Relaxed structures from a DFT study of the coincidence interface of RuAl(110) with O-terminated α-quartz SiO2(0001)

They can include metastable forms and reference structures, such as a clean host or a free molecule. Learned potentials proposed many of the starting structures, and made any amorphous part.

A slab (Al47O72Ru47Si30), relaxed in r2SCAN with the first 18 atoms held:
196
Lattice="0 8.4365 0 -14.9137 0 0 0 0 30.2904" pbc="T T F"
Si -11.898 1.631 23.124
Si -6.927 1.631 23.124
Si -1.956 1.631 23.124
Si -14.384 5.85 23.124
Si -9.413 5.85 23.124
Si -4.441 5.85 23.124
O -10.422 1.867 23.763
O -5.451 1.867 23.763
O -0.48 1.867 23.763
O -12.908 6.085 23.763
O -7.937 6.085 23.763
O -2.966 6.085 23.763
O -12.908 1.135 24.29
O -7.937 1.135 24.29
O -2.966 1.135 24.29
O -10.422 5.353 24.29
O -5.451 5.353 24.29
O -0.48 5.353 24.29
Al -4.935 1.87 5.249
Ru -3.42 8.198 5.25
Al -13.862 1.882 5.327
Al -10.924 1.87 5.321
Al -7.951 1.874 5.272
Al -1.913 1.877 5.28
Ru -12.386 3.992 5.335
Ru -9.437 3.986 5.317
Ru -6.439 3.987 5.276
Ru -3.434 3.984 5.291
Ru -0.438 3.989 5.304
Al -7.944 6.094 5.346
Al -4.931 6.098 5.33
Al -1.935 6.093 5.34
Ru -12.404 8.2 5.306
Ru -9.435 8.202 5.273
Ru -6.44 8.196 5.256
Ru -0.432 8.202 5.301
Al -13.869 6.091 5.378
Al -10.913 6.1 5.373
Ru -6.441 1.899 7.319
Ru -3.426 1.909 7.323
Al -7.945 8.213 7.335
Al -4.909 8.221 7.31
Ru -12.393 1.882 7.432
Ru -9.43 1.888 7.391
Ru -0.435 1.885 7.399
Al -13.881 3.995 7.433
Al -7.932 4.003 7.398
Al -4.947 4.013 7.376
Al -1.928 4.003 7.401
Ru -6.434 6.116 7.409
Ru -3.436 6.11 7.416
Ru -0.462 6.1 7.445
Al -13.875 8.203 7.417
Al -10.913 8.207 7.377
Al -1.942 8.216 7.359
Al -10.91 3.991 7.451
Ru -12.387 6.091 7.476
Ru -9.425 6.095 7.458
Al -4.935 1.899 9.313
Al -7.942 1.879 9.401
Al -1.925 1.894 9.405
Ru -6.413 8.209 9.377
Al -13.848 1.869 9.539
Al -10.919 1.876 9.531
Ru -6.442 4.013 9.506
Ru -3.441 4.015 9.494
Ru -0.451 3.978 9.547
Al -13.93 6.095 9.544
Al -4.947 6.1 9.531
Ru -12.364 8.187 9.511
Ru -9.434 8.191 9.473
Ru -3.426 8.214 9.452
Ru -0.478 8.218 9.509
Ru -12.41 3.983 9.569
Ru -9.414 3.969 9.564
Al -10.88 6.065 9.626
Al -7.95 6.087 9.558
Al -1.922 6.103 9.576
Ru -3.476 1.855 11.442
Al -4.939 8.207 11.433
Al -7.827 8.269 11.356
Ru -6.377 1.962 11.453
Al -13.917 8.283 11.468
Al -10.902 3.945 11.598
Al -7.935 4.014 11.603
Al -4.927 4.085 11.564
Al -2.021 4.062 11.575
Al -10.875 8.176 11.62
Al -1.902 8.192 11.636
Ru -9.327 1.821 11.667
Ru -0.523 1.912 11.672
Al -13.82 3.908 11.693
Ru -12.491 6.149 11.715
Ru -3.439 6.164 11.737
Ru -12.328 1.801 11.847
Ru -6.504 6.132 11.792
Ru -0.365 6.039 11.937
Ru -9.482 6.09 12.036
Ru -6.343 0.249 13.436
Ru -4.898 2.289 13.522
Ru -2.301 2.304 13.511
Ru -3.571 0.16 13.609
Ru -7.755 2.228 13.626
Al -4.935 6.247 13.603
Ru -8.796 8.015 13.565
Ru -0.519 3.91 13.705
Al -13.948 1.648 13.758
Al -10.661 1.826 13.836
Al -2.007 6.116 13.834
Al -11.285 5.622 13.864
Al -13.634 7.036 13.862
Al -7.696 5.661 13.99
O -14.435 0.083 14.679
O -10.362 0.254 14.699
O -7.569 4.033 14.733
O -11.908 4.285 14.824
O -1.98 7.593 14.827
O -5.16 7.5 14.882
O -9.506 2.574 14.998
O -3.692 2.973 14.995
O -12.143 6.899 14.985
O -14.107 2.842 15.053
O -1.973 4.953 15.185
O -7.44 6.571 15.504
Si -0.815 8.263 15.748
Si -8.616 3.559 15.938
Si -13.078 3.85 15.853
Si -11.189 7.924 15.884
Si -3.088 4.091 16.001
Si -6.309 7.541 16.121
O -14.052 5.055 16.332
O -6.93 0.559 16.425
O -1.491 1.137 16.358
O -4.343 5.021 16.436
O -9.502 4.76 16.491
O -12.096 0.598 16.581
O -10.178 7.179 16.869
O -0.176 7.326 16.877
O -7.725 2.903 17.082
O -12.441 3.102 17.117
O -2.418 3.37 17.261
O -5.422 7.173 17.395
Si -14.484 5.998 17.61
Si -7.055 1.57 17.721
Si -9.6 5.877 17.685
Si -11.999 1.704 17.8
Si -1.912 1.913 17.754
Si -4.642 5.826 17.844
O -10.479 1.816 18.299
O -5.594 1.856 18.3
O -8.15 6.104 18.336
O -13.124 6.271 18.416
O -3.219 6.132 18.492
O -3.091 1.165 18.555
O -0.547 2.05 18.557
O -0.706 5.393 18.558
O -10.686 5.393 18.746
O -8.063 0.981 18.817
O -5.703 5.063 18.763
O -13.006 1.224 18.929
Si -4.484 1.372 19.409
Si -9.505 1.278 19.513
Si -7.098 5.533 19.483
Si -12.098 5.619 19.523
Si -2.037 5.589 19.485
Si -14.449 1.399 19.649
O -12.609 4.182 20.033
O -10.092 8.322 20.044
O -7.683 4.173 20.075
O -2.454 4.172 20.096
O -4.957 8.423 20.064
O -0.051 8.389 20.088
O -4.344 2.5 20.531
O -6.847 6.704 20.542
O -1.861 6.668 20.64
O -9.43 2.385 20.663
O -11.941 6.647 20.731
O -14.357 2.412 20.868
Si -8.521 3.561 21.334
Si -3.433 3.613 21.289
Si -10.965 7.797 21.333
Si -5.916 7.837 21.266
Si -0.963 7.823 21.33
Si -13.398 3.615 21.365
O -11.866 0.568 21.871
O -6.848 0.568 21.851
O -1.907 0.563 21.865
O -9.436 4.745 21.901
O -14.341 4.8 21.872
O -4.369 4.784 21.855
O -12.375 3.042 22.444
O -7.51 2.982 22.422
O -2.52 2.988 22.434
O -9.962 7.215 22.425
O -4.996 7.2 22.402
O -0.012 7.234 22.462

A slab (Al47O72Ru47Si30), relaxed in r2SCAN with the first 18 atoms held:
196
Lattice="0 8.4365 0 -14.9137 0 0 0 0 30.2904" pbc="T T F"
Si -11.898 1.631 23.124
Si -6.927 1.631 23.124
Si -1.956 1.631 23.124
Si -14.384 5.85 23.124
Si -9.413 5.85 23.124
Si -4.441 5.85 23.124
O -10.422 1.867 23.763
O -5.451 1.867 23.763
O -0.48 1.867 23.763
O -12.908 6.085 23.763
O -7.937 6.085 23.763
O -2.966 6.085 23.763
O -12.908 1.135 24.29
O -7.937 1.135 24.29
O -2.966 1.135 24.29
O -10.422 5.353 24.29
O -5.451 5.353 24.29
O -0.48 5.353 24.29
Al -8.068 1.9 5.244
Al -5.041 1.911 5.237
Ru -6.561 4.018 5.216
Ru -3.536 4.016 5.246
Ru -9.564 8.231 5.226
Ru -6.543 8.229 5.213
Ru -3.535 8.232 5.225
Al -14 1.907 5.344
Al -11.06 1.898 5.311
Al -2.034 1.906 5.29
Ru -12.523 4.015 5.309
Ru -9.562 4.008 5.261
Ru -0.56 4.014 5.29
Al -11.048 6.124 5.336
Al -8.064 6.126 5.293
Al -5.039 6.121 5.287
Al -2.047 6.126 5.325
Ru -12.541 8.228 5.278
Ru -0.562 8.235 5.295
Al -14.002 6.119 5.366
Ru -6.558 1.92 7.298
Ru -3.54 1.928 7.333
Al -8.06 4.021 7.326
Al -5.061 4.027 7.298
Al -11.05 8.228 7.33
Al -8.067 8.235 7.266
Al -5.012 8.245 7.284
Ru -12.526 1.904 7.436
Ru -9.553 1.903 7.368
Ru -0.569 1.894 7.429
Al -14.015 4.015 7.408
Al -11.019 4.009 7.387
Al -2.039 4.023 7.363
Ru -9.545 6.117 7.408
Ru -6.55 6.136 7.358
Ru -3.551 6.126 7.392
Ru -0.584 6.133 7.444
Al -13.996 8.224 7.398
Al -2.079 8.237 7.353
Ru -12.512 6.109 7.454
Al -5.071 1.924 9.325
Ru -6.55 8.231 9.31
Al -8.034 1.921 9.395
Ru -3.558 4.029 9.416
Ru -6.556 4.054 9.404
Ru -9.565 8.227 9.397
Al -11.031 1.892 9.537
Al -2.081 1.916 9.495
Ru -12.5 3.987 9.502
Ru -9.53 3.993 9.505
Ru -0.573 3.993 9.531
Al -14.036 6.1 9.543
Al -8.064 6.11 9.497
Al -5.041 6.147 9.473
Ru -12.503 8.215 9.486
Ru -0.597 8.231 9.511
Ru -3.532 8.253 9.46
Al -14.004 1.893 9.594
Al -10.988 6.092 9.578
Al -2.065 6.12 9.562
Al -7.996 8.253 11.245
Al -5.157 8.265 11.346
Al -5.039 4.107 11.378
Ru -6.501 1.981 11.494
Al -13.893 3.931 11.543
Al -7.99 4.083 11.509
Al -2.185 4.071 11.493
Al -10.991 8.205 11.528
Al -14.043 8.272 11.476
Ru -3.659 1.901 11.562
Al -10.997 3.945 11.551
Al -1.982 8.183 11.632
Ru -9.409 1.869 11.673
Ru -12.55 6.141 11.677
Ru -6.538 6.199 11.704
Ru -3.597 6.191 11.72
Ru -12.463 1.813 11.87
Ru -0.738 2.002 11.892
Ru -9.533 6.114 11.931
Ru -0.465 5.948 12.008
Ru -6.718 0.354 13.461
Ru -8.881 7.917 13.501
Ru -3.985 8.212 13.499
Ru -7.809 2.568 13.589
Ru -5.215 2.99 13.588
Ru -2.607 1.59 13.725
Ru -5.13 5.3 13.708
Al -14.048 1.577 13.794
Al -10.749 1.751 13.815
Al -0.596 3.922 13.761
Al -11.387 5.598 13.798
Al -13.735 6.976 13.827
Al -2.205 6.145 13.854
Al -7.681 5.787 14.027
O -14.448 0.022 14.747
O -10.409 0.146 14.654
O -7.924 4.226 14.833
O -11.96 4.286 14.825
O -1.98 4.513 14.803
O -5.346 0.2 14.904
O -14.283 3.055 14.877
O -12.215 6.85 14.945
O -9.678 2.528 15.005
O -3.757 2.631 15.088
O -6.446 6.318 15.238
O -1.793 7.132 15.214
Si -13.153 3.881 15.822
Si -3.04 3.846 15.9
Si -11.217 7.813 15.857
Si -0.741 8.104 15.892
Si -8.798 3.449 15.999
Si -5.981 7.651 16.061
O -1.511 1.025 16.302
O -4.147 4.917 16.353
O -14.077 5.096 16.371
O -12.071 0.496 16.6
O -7.139 0.09 16.738
O -9.655 4.513 16.795
O -10.205 7.006 16.8
O -7.732 2.637 16.87
O -12.601 2.965 17.009
O -4.829 7.293 17.1
O -14.889 7.439 17.133
O -2.233 3.314 17.164
Si -7.133 1.396 17.733
Si -1.875 1.829 17.713
Si -4.421 5.847 17.703
Si -14.366 6.014 17.718
Si -12.027 1.647 17.767
Si -9.603 5.815 17.766
O -5.642 1.749 18.219
O -8.092 6.096 18.233
O -10.516 1.853 18.274
O -3.035 6.032 18.446
O -12.947 6.21 18.424
O -3.11 1.187 18.501
O -0.514 1.921 18.516
O -5.637 5.252 18.562
O -0.541 5.359 18.685
O -8.113 1.047 18.934
O -12.979 1.18 18.945
O -10.545 5.487 18.998
Si -4.507 1.377 19.353
Si -7.021 5.575 19.387
Si -9.58 1.346 19.542
Si -1.928 5.537 19.532
Si -12.025 5.611 19.636
Si -14.423 1.349 19.657
O -7.574 4.206 20.018
O -4.925 0.003 20.062
O -2.386 4.128 20.123
O -12.559 4.163 20.073
O -0.009 8.349 20.134
O -10.165 8.387 20.072
O -4.376 2.557 20.426
O -6.809 6.729 20.47
O -9.474 2.505 20.634
O -1.845 6.645 20.67
O -14.363 2.421 20.829
O -11.989 6.652 20.837
Si -8.46 3.614 21.28
Si -3.446 3.606 21.266
Si -5.898 7.845 21.251
Si -13.408 3.608 21.374
Si -10.987 7.812 21.374
Si -0.958 7.813 21.358
O -4.361 4.792 21.834
O -11.904 0.581 21.878
O -6.839 0.558 21.853
O -1.903 0.564 21.859
O -14.349 4.807 21.859
O -9.362 4.802 21.858
O -7.49 2.972 22.37
O -2.578 2.956 22.429
O -9.962 7.234 22.444
O -4.994 7.194 22.39
O -12.406 3.043 22.472
O -0.018 7.245 22.505

A slab (Al47O72Ru47Si30), relaxed in r2SCAN with the first 18 atoms held:
196
Lattice="0 8.4365 0 -14.9137 0 0 0 0 30.2904" pbc="T T F"
Si -11.898 1.631 23.124
Si -6.927 1.631 23.124
Si -1.956 1.631 23.124
Si -14.384 5.85 23.124
Si -9.413 5.85 23.124
Si -4.441 5.85 23.124
O -10.422 1.867 23.763
O -5.451 1.867 23.763
O -0.48 1.867 23.763
O -12.908 6.085 23.763
O -7.937 6.085 23.763
O -2.966 6.085 23.763
O -12.908 1.135 24.29
O -7.937 1.135 24.29
O -2.966 1.135 24.29
O -10.422 5.353 24.29
O -5.451 5.353 24.29
O -0.48 5.353 24.29
Al -8.007 1.771 5.316
Al -5 1.779 5.307
Al -1.986 1.781 5.346
Ru -6.505 3.897 5.336
Ru -12.487 8.106 5.342
Ru -9.511 8.107 5.295
Ru -6.497 8.105 5.303
Ru -3.486 8.109 5.301
Ru -0.508 8.112 5.348
Al -13.948 1.79 5.39
Al -11.007 1.778 5.36
Ru -12.465 3.897 5.363
Ru -9.489 3.885 5.357
Ru -3.502 3.895 5.354
Ru -0.527 3.893 5.366
Al -13.95 5.995 5.419
Al -10.987 6 5.402
Al -8.003 6.006 5.384
Al -4.996 6.004 5.378
Al -2.008 6.005 5.395
Ru -9.504 1.789 7.416
Ru -6.503 1.798 7.377
Ru -3.492 1.812 7.388
Al -5.02 3.907 7.447
Al -10.993 8.11 7.398
Al -8.021 8.111 7.35
Al -4.96 8.119 7.363
Al -2.019 8.118 7.41
Ru -12.476 1.785 7.484
Ru -0.516 1.785 7.474
Al -13.957 3.9 7.464
Al -10.972 3.892 7.463
Al -7.983 3.899 7.466
Al -2.013 3.907 7.475
Ru -12.459 5.997 7.509
Ru -9.488 5.988 7.482
Ru -6.497 6.002 7.459
Ru -3.506 6 7.472
Ru -0.533 6.012 7.495
Al -13.953 8.109 7.46
Al -8.029 1.768 9.424
Al -4.986 1.761 9.381
Ru -6.491 8.095 9.39
Al -2.008 1.808 9.518
Ru -12.456 8.103 9.547
Ru -9.519 8.092 9.474
Ru -3.469 8.127 9.517
Al -13.949 1.781 9.636
Al -10.993 1.776 9.571
Ru -12.454 3.881 9.566
Ru -9.475 3.869 9.595
Ru -6.481 3.861 9.642
Ru -3.545 3.888 9.581
Ru -0.516 3.883 9.586
Al -13.986 5.997 9.588
Al -10.946 5.973 9.639
Al -8.008 5.963 9.577
Al -4.994 5.993 9.569
Al -1.994 5.988 9.595
Ru -0.553 8.124 9.577
Al -7.946 8.141 11.309
Al -5.048 8.124 11.41
Ru -6.472 1.846 11.506
Al -13.99 8.192 11.536
Ru -3.564 1.802 11.604
Al -13.858 3.828 11.596
Al -10.964 3.861 11.62
Al -2.092 3.972 11.566
Al -10.97 8.11 11.598
Ru -9.394 1.75 11.686
Al -7.999 3.957 11.672
Ru -12.513 6.044 11.744
Ru -3.488 6.085 11.732
Al -1.944 8.098 11.717
Ru -6.472 6.064 11.791
Ru -12.414 1.735 11.917
Ru -0.68 1.895 11.932
Al -4.965 4.032 11.881
Ru -9.504 6.031 11.994
Ru -0.389 5.872 12.063
Ru -6.547 8.41 13.448
Ru -8.913 7.866 13.539
Ru -5.124 2.067 13.612
Ru -3.896 8.135 13.592
Ru -7.874 2.175 13.66
Al -13.994 1.529 13.839
Ru -2.491 1.64 13.829
Al -0.545 3.852 13.816
Al -10.733 1.744 13.858
Al -11.302 5.599 13.874
Al -2.109 6.088 13.871
Al -13.703 6.921 13.899
Ru -4.958 5.965 13.957
Al -7.63 5.712 14.063
O -10.383 0.178 14.728
O -7.666 4.051 14.731
O -14.428 8.423 14.792
O -14.227 3.015 14.93
O -11.924 4.28 14.868
O -1.876 4.521 14.881
O -9.601 2.546 15.011
O -3.749 2.751 15.023
O -12.173 6.852 15.006
O -5.33 0.346 15.071
O -1.813 7.145 15.221
O -6.618 6.439 15.411
Si -8.671 3.516 15.93
Si -13.129 3.896 15.856
Si -3.055 3.925 15.879
Si -11.223 7.866 15.912
Si -0.758 8.117 15.901
O -4.15 5.084 16.22
Si -6.075 7.787 16.173
O -1.532 1.061 16.276
O -14.073 5.129 16.348
O -9.493 4.74 16.53
O -12.105 0.575 16.591
O -7.236 0.237 16.811
O -10.229 7.129 16.921
O -7.754 2.781 17.007
O -12.586 3.042 17.09
O -2.376 3.332 17.194
O -4.934 7.362 17.209
O -0.021 7.455 17.161
Si -1.916 1.856 17.703
Si -9.586 5.854 17.723
Si -4.47 5.889 17.683
Si -14.386 6.025 17.714
Si -7.153 1.518 17.829
Si -12.037 1.688 17.799
O -5.631 1.804 18.252
O -10.522 1.861 18.304
O -8.111 6.127 18.289
O -3.07 6.007 18.41
O -12.973 6.216 18.431
O -3.113 1.165 18.509
O -0.539 1.96 18.483
O -5.663 5.207 18.513
O -0.572 5.345 18.652
O -10.581 5.332 18.85
O -8.094 1.15 19.049
O -13.006 1.196 18.953
Si -4.501 1.381 19.374
Si -7.021 5.553 19.393
Si -1.954 5.538 19.507
Si -14.462 1.373 19.64
Si -9.599 1.377 19.589
Si -12.01 5.566 19.588
O -7.58 4.181 20.014
O -4.933 0.006 20.066
O -12.578 4.141 20.053
O -2.394 4.135 20.119
O -10.148 8.395 20.087
O -0.05 8.371 20.108
O -4.359 2.547 20.455
O -6.767 6.693 20.479
O -1.872 6.663 20.628
O -9.541 2.535 20.685
O -14.405 2.435 20.82
O -11.901 6.606 20.785
Si -8.473 3.617 21.288
Si -3.436 3.613 21.278
Si -5.894 7.839 21.261
Si -0.978 7.815 21.341
Si -13.423 3.603 21.363
Si -10.975 7.801 21.377
O -9.353 4.83 21.842
O -4.361 4.796 21.833
O -6.843 0.547 21.859
O -11.913 0.552 21.889
O -1.918 0.562 21.86
O -14.345 4.809 21.858
O -12.413 3.027 22.448
O -7.498 2.967 22.367
O -2.56 2.97 22.436
O -4.982 7.203 22.399
O -9.957 7.243 22.463
O -0.029 7.23 22.472

A periodic cell (Al66O72Ru66Si30), relaxed in r2SCAN with the first 38 atoms held:
234
Lattice="0 8.4365 0 -14.9137 0 0 -0.3775 -0.368 24.6038" pbc="T T T"
Al -4.689 1.64 0.502
Al -13.912 1.722 0.52
Al -1.873 5.886 0.463
Ru -6.066 3.832 0.637
Ru -9.561 3.852 0.622
Ru -9.001 8.011 0.68
Ru -3.209 8.042 0.732
Ru -12.373 8.08 0.706
Al -10.609 1.458 0.767
Al -7.821 2.024 0.84
Ru -0.317 3.858 0.834
Al -7.751 5.696 0.763
Al -13.645 5.825 0.805
Al -10.768 6.13 0.751
Ru -6.354 8.152 0.797
Al -1.751 1.697 0.934
Ru -3.259 3.818 0.921
Al -4.853 6.115 0.885
Ru -0.338 7.955 0.926
Ru -12.238 3.708 1.01
Si -12.149 1.539 22.803
Si -7.109 1.477 22.765
Si -4.589 5.694 22.776
Si -9.641 5.776 22.78
Si -2.191 1.655 22.927
Si -14.53 5.958 22.867
O -5.841 2.028 23.618
O -3.254 6.054 23.634
O -10.845 1.828 23.725
O -13.243 0.809 23.759
O -10.687 5 23.762
O -13.221 6.102 23.803
O -8.434 6.205 23.795
O -8.007 0.706 23.91
O -0.905 1.721 23.938
O -5.65 5.105 23.854
O -3.344 1.264 24.042
O -0.665 5.483 24.064
Ru -6.24 1.722 2.729
Ru -12.246 1.811 2.681
Ru -3.242 5.916 2.736
Ru -9.258 1.732 2.804
Ru -0.248 1.709 2.823
Ru -3.332 1.759 2.81
Al -7.763 3.846 2.787
Ru -12.217 5.931 2.799
Ru -9.244 5.961 2.758
Ru -6.297 5.968 2.802
Ru -0.339 6.007 2.768
Al -10.74 8.055 2.775
Al -4.755 8.06 2.821
Al -1.744 3.824 2.917
Al -13.813 3.893 2.947
Al -10.639 3.875 2.933
Al -4.84 3.868 2.877
Al -13.659 8.067 2.884
Al -7.777 8.071 2.878
Al -1.852 8.105 2.902
Al -13.69 1.732 4.942
Al -10.765 1.746 4.919
Al -7.733 1.719 4.913
Al -4.806 1.748 4.934
Al -1.795 1.73 4.925
Ru -3.284 3.838 4.95
Ru -6.295 3.858 4.93
Al -10.718 5.947 4.918
Al -4.745 5.948 4.885
Al -13.737 5.961 4.924
Al -7.793 5.975 4.915
Al -1.797 5.959 4.925
Ru -12.213 8.058 4.926
Ru -9.274 8.077 4.923
Ru -6.253 8.059 4.933
Ru -3.297 8.069 4.937
Ru -9.22 3.83 4.963
Ru -0.307 3.839 5.001
Ru -12.231 3.852 4.965
Ru -0.294 8.067 4.951
Ru -3.292 1.739 7.045
Ru -0.297 1.735 7.045
Al -4.769 3.849 7.025
Ru -0.317 5.948 7.044
Ru -12.231 5.951 7.033
Ru -6.26 5.954 6.993
Ru -3.269 5.956 7.03
Al -10.748 8.061 7.038
Al -7.775 8.068 7.016
Al -4.75 8.07 7.031
Al -1.798 8.067 7.047
Ru -12.236 1.726 7.065
Ru -9.255 1.751 7.054
Ru -6.261 1.75 7.067
Al -13.701 3.842 7.095
Al -10.77 3.839 7.067
Al -7.745 3.846 7.076
Al -1.808 3.841 7.093
Ru -9.258 5.936 7.054
Al -13.725 8.055 7.057
Al -4.762 5.969 9.05
Al -7.742 1.731 9.145
Al -1.806 1.749 9.11
Al -10.753 5.94 9.145
Al -13.752 5.95 9.1
Al -7.706 5.965 9.081
Ru -9.291 8.048 9.138
Ru -6.22 8.082 9.087
Al -13.744 1.727 9.179
Al -10.77 1.734 9.168
Al -4.75 1.74 9.223
Ru -9.228 3.836 9.2
Ru -6.245 3.84 9.196
Ru -3.326 3.847 9.17
Ru -0.289 3.838 9.176
Al -1.8 5.949 9.214
Ru -12.244 8.045 9.175
Ru -3.26 8.068 9.167
Ru -0.334 8.054 9.164
Ru -12.227 3.845 9.251
Al -7.74 8.061 10.97
Al -1.807 3.964 11.118
Al -13.76 8.078 11.157
Al -4.721 8.159 11.223
Ru -9.281 1.683 11.289
Al -13.794 3.755 11.326
Al -10.587 3.804 11.322
Al -4.826 3.784 11.332
Ru -7.755 3.954 11.265
Ru -12.32 5.892 11.334
Ru -9.178 5.976 11.32
Ru -6.126 6.01 11.25
Ru -3.429 5.953 11.316
Al -10.877 8.041 11.288
Al -1.806 7.956 11.288
Ru -12.275 1.716 11.418
Ru -6.296 1.713 11.408
Ru -0.435 1.721 11.397
Ru -3.15 1.769 11.417
Ru -0.2 5.938 11.438
Ru -10.716 5.861 13.16
Ru -9.157 8.021 13.19
Ru -6.848 8.22 13.164
Al -7.827 2.471 13.285
Ru -12.056 3.728 13.314
Al -1.873 5.73 13.315
Al -4.658 1.628 13.42
Ru -10.753 1.749 13.411
Al -13.881 1.276 13.462
Al -1.304 2.698 13.461
Al -6.98 5.608 13.511
Al -13.496 6.37 13.704
O -2.163 4.093 14.31
O -4.957 0.163 14.401
O -7.311 4.13 14.419
O -14.377 8.12 14.389
O -13.503 4.741 14.575
O -10.277 0.274 14.723
O -8.971 2.426 14.696
O -14.788 2.464 14.699
O -4.451 2.819 14.667
O -12.009 6.758 14.704
O -1.73 6.766 14.694
O -6.64 6.718 14.878
Si -3.379 3.711 15.41
Si -0.737 7.766 15.422
Si -13.974 3.592 15.615
Si -8.338 3.607 15.591
Si -5.805 7.914 15.601
Si -11.209 7.774 15.662
O -1.591 0.597 15.986
O -4.087 5.007 16.043
O -9.412 4.685 16.119
O -6.832 0.545 16.261
O -12.254 0.289 16.439
O -12.795 2.851 16.467
O -2.622 2.92 16.599
O -14.911 4.389 16.659
O -14.946 7.064 16.703
O -10.228 7.067 16.739
O -7.472 3.065 16.838
O -4.875 7.359 16.795
Si -2.02 1.568 17.218
Si -4.406 5.917 17.338
Si -12.223 1.611 17.361
Si -7.02 1.631 17.435
Si -9.574 5.733 17.356
Si -14.579 5.729 17.512
O -10.713 1.866 17.893
O -13.014 5.806 17.904
O -8.115 5.975 17.999
O -0.698 1.93 18.062
O -3.111 0.947 18.239
O -5.62 1.837 18.203
O -3.041 6.116 18.169
O -5.568 5.285 18.282
O -8.19 1.128 18.421
O -10.561 5.165 18.51
O -13.156 1.316 18.646
O -0.523 5.621 18.862
Si -9.648 1.417 19.046
Si -4.438 1.239 19.119
Si -12.018 5.482 19.137
Si -6.982 5.493 19.057
Si -14.637 1.477 19.256
Si -2.053 5.662 19.349
O -4.888 -0.151 19.795
O -10.08 0.036 19.765
O -7.412 4.114 19.795
O -15.175 0.091 19.886
O -12.553 4.184 19.933
O -2.456 4.194 19.862
O -9.558 2.617 20.125
O -6.864 6.642 20.187
O -11.982 6.732 20.163
O -4.168 2.298 20.314
O -14.603 2.594 20.423
O -2.107 6.726 20.564
Si -8.494 3.569 20.883
Si -5.916 7.724 20.909
Si -11.037 7.825 20.894
Si -3.408 3.542 20.98
Si -13.56 3.643 21.074
Si -1.123 7.887 21.09
O -6.788 0.485 21.534
O -11.914 0.58 21.526
O -9.245 4.829 21.538
O -4.422 4.648 21.551
O -14.419 4.848 21.716
O -2.066 0.555 21.779
O -7.818 2.754 22.089
O -10.221 7.124 22.094
O -5.102 7.072 22.125
O -2.501 3.066 22.239
O -15.023 7.333 22.213
O -12.727 2.945 22.256
